Relaxed structures: F-43m YPtSb(110) on Fm-3m Ar(110)

2 cells of YPtSb(110) on 3 of Ar(110), with [001] along [1-1-2]; the film is strained by −3.4% and −3.4% in the plane and +3.2% along its normal. The learned potential PET-MAD placed the film on the substrate, for up to three pairs of terminations. DFT then relaxed up to 6 Å on each side of the interface, with the rest of the substrate held and the rest of the film rigid, and the same atoms of each slab alone.

The interface (30 Ar, 20 Pt, 20 Sb and 20 Y atoms), relaxed in r2SCAN+rVV10:
90
Lattice="3.6603 5.1765 0 -7.3206 5.1765 0 0 0 56" pbc="T T F"
Ar -1.846 2.585 6.71
Ar 1.814 2.585 6.71
Ar -1.846 7.762 6.71
Ar -3.669 5.165 8.635
Ar -0.009 5.165 8.635
Ar 3.651 5.165 8.635
Ar -1.841 2.585 10.546
Ar 1.82 2.585 10.546
Ar -1.841 7.761 10.546
Ar 0 0 12.543
Ar -3.66 5.176 12.543
Ar 0 5.177 12.543
Ar -1.83 2.588 14.373
Ar 1.83 2.588 14.373
Ar -1.83 7.765 14.373
Ar 0 0 16.203
Ar -3.66 5.176 16.203
Ar 0 5.177 16.203
Ar -1.83 2.588 18.033
Ar 1.83 2.588 18.033
Ar -1.83 7.765 18.033
Ar -7.278 5.199 19.885
Ar -3.321 5.12 20.017
Ar 0.243 5.37 20.816
Ar -5.266 7.569 21.652
Ar -1.775 8.083 21.886
Ar -0.657 2.963 23.744
Ar -3.56 5.343 23.873
Ar -3.991 9.543 24.441
Ar -0.04 6.505 24.512
Sb -5.682 6.609 27.428
Sb -2.023 4.024 27.455
Y -0.238 6.545 27.606
Y -3.899 9.132 27.598
Pt -1.113 1.42 27.812
Pt -4.78 4.009 27.808
Y -0.237 2.66 29.986
Y -3.901 5.25 29.985
Pt -1.1 5.326 30.008
Sb 1.603 5.266 29.983
Pt -4.757 7.918 30.002
Sb -2.056 7.854 29.983
Pt -1.123 1.408 32.383
Pt -4.783 3.996 32.383
Sb -2.036 4 32.382
Y -0.239 6.541 32.383
Sb -5.697 6.588 32.382
Y -3.9 9.129 32.383
Y -0.239 2.659 34.778
Y -3.9 5.247 34.778
Pt -1.123 5.29 34.778
Sb 1.624 5.294 34.778
Pt -4.783 7.879 34.778
Sb -2.036 7.883 34.778
Pt -1.123 1.408 37.174
Pt -4.783 3.996 37.174
Sb -2.036 4 37.173
Y -0.239 6.541 37.173
Sb -5.697 6.588 37.173
Y -3.9 9.129 37.173
Y -0.239 2.659 39.569
Y -3.9 5.247 39.569
Pt -1.123 5.29 39.569
Sb 1.624 5.294 39.568
Pt -4.783 7.879 39.569
Sb -2.036 7.883 39.568
Pt -1.123 1.408 41.964
Pt -4.783 3.996 41.964
Sb -2.036 4 41.963
Y -0.239 6.541 41.964
Sb -5.697 6.588 41.963
Y -3.9 9.129 41.964
Y -0.239 2.659 44.359
Y -3.9 5.247 44.359
Pt -1.123 5.29 44.359
Sb 1.624 5.294 44.359
Pt -4.783 7.879 44.359
Sb -2.036 7.883 44.359
Sb -2.042 3.991 46.743
Sb -5.703 6.579 46.743
Y -0.229 6.557 46.734
Y -3.889 9.145 46.734
Pt -1.104 1.438 46.768
Pt -4.764 4.026 46.768
Pt -1.092 5.328 48.962
Pt -4.753 7.916 48.962
Y -0.242 2.65 49.163
Y -3.902 5.239 49.163
Sb 1.629 5.297 49.266
Sb -2.032 7.885 49.266

The strained slab of F-43m YPtSb(110) alone (20 Pt, 20 Sb and 20 Y atoms), relaxed in r2SCAN+rVV10:
60
Lattice="3.6603 5.1765 0 -7.3206 5.1765 0 0 0 35.84" pbc="T T F"
Sb -2.022 4.011 6.975
Sb -5.682 6.599 6.975
Y -0.237 6.534 7.158
Y -3.898 9.123 7.158
Pt -1.113 1.413 7.363
Pt -4.773 4.002 7.363
Y -0.234 2.657 9.536
Y -3.895 5.245 9.536
Sb 1.608 5.262 9.534
Sb -2.052 7.85 9.534
Pt -1.093 5.324 9.553
Pt -4.753 7.913 9.552
Pt -1.121 1.401 11.934
Pt -4.782 3.989 11.934
Sb -2.035 3.993 11.933
Y -0.238 6.534 11.934
Sb -5.695 6.581 11.933
Y -3.898 9.122 11.934
Y -0.238 2.652 14.329
Y -3.898 5.24 14.329
Pt -1.121 5.283 14.329
Sb 1.625 5.287 14.328
Pt -4.782 7.871 14.329
Sb -2.035 7.875 14.328
Pt -1.121 1.401 16.724
Pt -4.782 3.989 16.724
Sb -2.035 3.993 16.723
Y -0.238 6.534 16.724
Sb -5.695 6.581 16.723
Y -3.898 9.122 16.724
Y -0.238 2.652 19.119
Y -3.898 5.24 19.119
Pt -1.121 5.283 19.119
Sb 1.625 5.287 19.119
Pt -4.782 7.871 19.119
Sb -2.035 7.875 19.119
Pt -1.121 1.401 21.515
Pt -4.782 3.989 21.515
Sb -2.035 3.993 21.514
Y -0.238 6.534 21.515
Sb -5.695 6.581 21.514
Y -3.898 9.122 21.515
Y -0.238 2.652 23.91
Y -3.898 5.24 23.91
Pt -1.121 5.283 23.91
Sb 1.625 5.287 23.909
Pt -4.782 7.871 23.91
Sb -2.035 7.875 23.909
Pt -1.102 1.431 26.318
Pt -4.763 4.019 26.318
Sb -2.041 3.984 26.294
Y -0.228 6.55 26.285
Sb -5.701 6.572 26.294
Y -3.888 9.138 26.285
Pt -1.091 5.321 28.512
Pt -4.751 7.909 28.512
Y -0.24 2.643 28.714
Y -3.9 5.231 28.714
Sb 1.63 5.29 28.816
Sb -2.03 7.878 28.816
